Relaxed surfaces of TiGaAl2 (P4/mmm)

Miller indices refer to the conventional cell with roughly a = 4.0 Å, c = 3.9 Å. A slab's termination, or an adsorbate's site, needn't be the most stable one. Unless it was free, the lattice is the bulk crystal's, which may come from another functional.

A (111) slab (14 Al, 7 Ga and 7 Ti atoms), relaxed in r2SCAN:
28
Lattice="5.5614 0 0 2.7484 4.8348 0 0 0 28.348" pbc="T T F"
Ga 1.478 0.86 7.142
Al 4.243 0.861 7.132
Al 2.846 3.263 7.132
Ti 5.627 3.274 7.481
Al 5.622 1.623 9.571
Al 4.189 4.086 9.571
Ga 7.007 4.077 9.577
Ti 2.841 1.653 9.684
Ti 0.069 0.04 11.887
Al 2.852 0.046 11.897
Al 1.45 2.457 11.897
Ga 4.227 2.459 11.891
Ga 1.471 0.856 14.174
Al 4.252 0.856 14.174
Al 2.845 3.273 14.174
Ti 5.626 3.273 14.174
Ti 2.873 1.671 16.461
Al 5.651 1.665 16.451
Al 4.241 4.09 16.451
Ga 7.025 4.087 16.457
Ti 0.101 0.059 18.664
Al 2.881 0.089 18.777
Al 1.501 2.461 18.777
Ga 4.245 2.47 18.771
Ti 5.624 3.272 20.867
Ga 1.464 0.852 21.206
Al 4.26 0.851 21.216
Al 2.845 3.283 21.216

A (212) slab (32 Al, 16 Ga and 16 Ti atoms), relaxed in r2SCAN:
64
Lattice="5.5614 0 0 -0.0645 16.7698 0 0 0 25.1927" pbc="T T F"
Al 2.814 16.638 7.253
Ti 0.029 16.632 7.541
Ga 1.414 14.373 7.894
Al 4.185 14.362 7.888
Al 1.416 5.982 7.991
Ga 4.241 5.956 8.007
Al 2.833 3.713 8.417
Al 0.025 12.08 8.491
Ti 0.056 3.737 8.822
Ti 2.804 12.179 8.83
Al 1.4 9.82 9.104
Ga 4.198 9.829 9.123
Ga 1.459 1.424 9.175
Al 4.196 1.425 9.177
Al 2.835 7.536 9.695
Ti 0.047 7.521 9.968
Al -0.002 15.807 10.022
Ti 2.784 15.87 10.073
Ga 1.45 5.146 10.597
Al 4.176 5.156 10.596
Al 1.372 13.528 10.636
Ga 4.187 13.525 10.646
Al 0.039 2.796 11.284
Ti 2.821 2.785 11.285
Al 2.795 11.183 11.277
Ti 0.016 11.238 11.369
Al 4.193 8.885 11.846
Ga 1.411 8.885 11.854
Al 1.437 0.48 11.953
Ga 4.232 0.48 11.951
Al 0.031 6.548 12.548
Ti 2.807 6.569 12.55
Ti 0.006 14.897 12.642
Al 2.782 14.918 12.645
Al 1.44 4.217 13.24
Ga 4.206 4.216 13.242
Ga 1.402 12.582 13.338
Al 4.181 12.582 13.347
Ti 2.797 10.228 13.823
Ti 0.056 1.911 13.908
Al 2.838 1.901 13.909
Al 0.018 10.283 13.916
Ga 4.188 7.941 14.547
Al 1.441 7.939 14.557
Ga 1.363 16.32 14.596
Al 4.198 16.311 14.597
Ti 0.029 5.596 15.12
Al 2.815 5.659 15.171
Ti 2.766 13.946 15.225
Al -0.023 13.93 15.498
Ga 1.418 3.273 16.018
Al 4.243 3.272 16.016
Al 1.413 11.647 16.089
Ga 4.176 11.638 16.07
Ti 2.822 0.959 16.371
Ti 0.009 9.288 16.362
Al 2.788 9.386 16.702
Al 0.044 0.984 16.776
Al 1.397 15.484 17.201
Ga 4.133 15.511 17.186
Ga 1.399 7.094 17.298
Al 4.189 7.105 17.305
Ti 2.784 4.835 17.652
Al -0.001 4.828 17.94
